Relaxed structures: V2SiN2S2

One point defect at a time was put into V2SiN2S2: S vacancy; Si-on-S antisite; Si interstitial. The perfect cell has 28 atoms. Its lattice was held, and the atoms relaxed.

V2SiN2S2 (P-6m2), relaxed in r2SCAN (VASP):
{"group": "P-6m2", "cell": {"a": 3.007, "c": 10.315}, "sites": [["N", "1a", 0, 0, 0], ["N", "1f", "2/3", "1/3", 0.5], ["S", "2g", 0, 0, 0.2677], ["Si", "1b", 0, 0, 0.5], ["V", "2h", "1/3", "2/3", 0.1244]]}

V2SiN2S2 (P-6m2), relaxed in PBEsol (VASP):
{"group": "P-6m2", "cell": {"a": 2.992, "c": 10.25}, "sites": [["N", "1a", 0, 0, 0], ["N", "1f", "2/3", "1/3", 0.5], ["S", "2g", 0, 0, 0.2679], ["Si", "1b", 0, 0, 0.5], ["V", "2h", "1/3", "2/3", 0.1243]]}

A neutral S vacancy in V2SiN2S2 (P-6m2), 28-atom cell, relaxed in r2SCAN (VASP):
{"group": "P3m1", "cell": {"a": 6.014, "c": 10.315}, "sites": [["N", "1a", 0, 0, 0.9928], ["N", "1b", "1/3", "2/3", 0.5034], ["N", "3d", 0.003, 0.5015, 0.9981], ["N", "3d", 0.3246, 0.1623, 0.503], ["S", "1a", 0, 0, 0.2568], ["S", "3d", 0.0001, 0.5, 0.7335], ["S", "3d", 0.5002, 0.0004, 0.2678], ["Si", "1a", 0, 0, 0.4636], ["Si", "3d", 0.0004, 0.5002, 0.515], ["V", "1c", "2/3", "1/3", 0.1242], ["V", "1c", "2/3", "1/3", 0.8747], ["V", "3d", 0.1622, 0.3244, 0.8777], ["V", "3d", 0.1703, 0.3406, 0.1224]]}

A neutral S vacancy in V2SiN2S2 (P-6m2), 28-atom cell, relaxed in PBEsol (VASP):
{"group": "P3m1", "cell": {"a": 5.983, "c": 10.25}, "sites": [["N", "1a", 0, 0, 0.9923], ["N", "1b", "1/3", "2/3", 0.5026], ["N", "3d", 0.0034, 0.5017, 0.9984], ["N", "3d", 0.3243, 0.1621, 0.5032], ["S", "1a", 0, 0, 0.2557], ["S", "3d", 0.0003, 0.5001, 0.7337], ["S", "3d", 0.5002, 0.0004, 0.2688], ["Si", "1a", 0, 0, 0.4632], ["Si", "3d", 0.5, 0, 0.5136], ["V", "1c", "2/3", "1/3", 0.1244], ["V", "1c", "2/3", "1/3", 0.8753], ["V", "3d", 0.1628, 0.3257, 0.8779], ["V", "3d", 0.1703, 0.3406, 0.1225]]}

A neutral Si-on-S antisite in V2SiN2S2 (P-6m2), 28-atom cell, spin-polarized, relaxed in r2SCAN (VASP):
{"group": "P3m1", "cell": {"a": 6.014, "c": 10.315}, "sites": [["N", "1a", 0, 0, 0.0004], ["N", "1b", "1/3", "2/3", 0.4992], ["N", "3d", 0.3369, 0.1685, 0.4934], ["N", "3d", 0.5027, 0.0053, 0.0034], ["S", "1a", 0, 0, 0.2671], ["S", "3d", 0.002, 0.501, 0.2664], ["S", "3d", 0.5, 0.0001, 0.7339], ["Si", "1a", 0, 0, 0.5142], ["Si", "1a", 0, 0, 0.7306], ["Si", "3d", 0.5007, 0.0015, 0.492], ["V", "1c", "2/3", "1/3", 0.1249], ["V", "1c", "2/3", "1/3", 0.8783], ["V", "3d", 0.1655, 0.331, 0.1248], ["V", "3d", 0.1671, 0.3341, 0.8812]]}

A neutral Si-on-S antisite in V2SiN2S2 (P-6m2), 28-atom cell, spin-polarized, relaxed in PBEsol (VASP) (doubtful):
{"group": "P3m1", "cell": {"a": 5.983, "c": 10.25}, "sites": [["N", "1a", 0, 0, 0], ["N", "1b", "1/3", "2/3", 0.501], ["N", "3d", 0.3371, 0.1685, 0.4926], ["N", "3d", 0.5014, 0.0027, 0.0033], ["S", "1a", 0, 0, 0.2684], ["S", "3d", 0.0024, 0.5012, 0.2668], ["S", "3d", 0.5004, 0.0008, 0.7335], ["Si", "1a", 0, 0, 0.5105], ["Si", "1a", 0, 0, 0.729], ["Si", "3d", 0.5007, 0.0014, 0.4933], ["V", "1c", "2/3", "1/3", 0.1254], ["V", "1c", "2/3", "1/3", 0.8778], ["V", "3d", 0.1658, 0.3316, 0.1251], ["V", "3d", 0.1682, 0.3364, 0.8813]]}

A neutral Si interstitial in V2SiN2S2 (P-6m2), 28-atom cell, relaxed in r2SCAN (VASP):
{"group": "P3m1", "cell": {"a": 6.014, "c": 10.315}, "sites": [["N", "1b", "1/3", "2/3", 0.0073], ["N", "1c", "2/3", "1/3", 0.4931], ["N", "3d", 0.1753, 0.3507, 0.5118], ["N", "3d", 0.3324, 0.1662, 0.0073], ["S", "1b", "1/3", "2/3", 0.2717], ["S", "1b", "1/3", "2/3", 0.7529], ["S", "3d", 0.3155, 0.1577, 0.7414], ["S", "3d", 0.3347, 0.1674, 0.2601], ["Si", "1b", "1/3", "2/3", 0.5458], ["Si", "1c", "2/3", "1/3", 0.6572], ["Si", "3d", 0.2708, 0.1354, 0.4602], ["V", "1a", 0, 0, 0.1254], ["V", "1a", 0, 0, 0.8955], ["V", "3d", 0.0103, 0.5052, 0.1267], ["V", "3d", 0.5027, 0.0054, 0.8867]]}

A neutral Si interstitial in V2SiN2S2 (P-6m2), 28-atom cell, relaxed in PBEsol (VASP):
{"group": "P3m1", "cell": {"a": 5.983, "c": 10.25}, "sites": [["N", "1b", "1/3", "2/3", 0.0074], ["N", "1c", "2/3", "1/3", 0.49], ["N", "3d", 0.1745, 0.349, 0.5143], ["N", "3d", 0.3338, 0.1669, 0.0071], ["S", "1b", "1/3", "2/3", 0.274], ["S", "1b", "1/3", "2/3", 0.7545], ["S", "3d", 0.3125, 0.1563, 0.7416], ["S", "3d", 0.3338, 0.1669, 0.259], ["Si", "1b", "1/3", "2/3", 0.5477], ["Si", "1c", "2/3", "1/3", 0.6564], ["Si", "3d", 0.2741, 0.137, 0.4604], ["V", "1a", 0, 0, 0.1243], ["V", "1a", 0, 0, 0.8934], ["V", "3d", 0.0107, 0.5053, 0.1265], ["V", "3d", 0.5037, 0.0074, 0.8859]]}
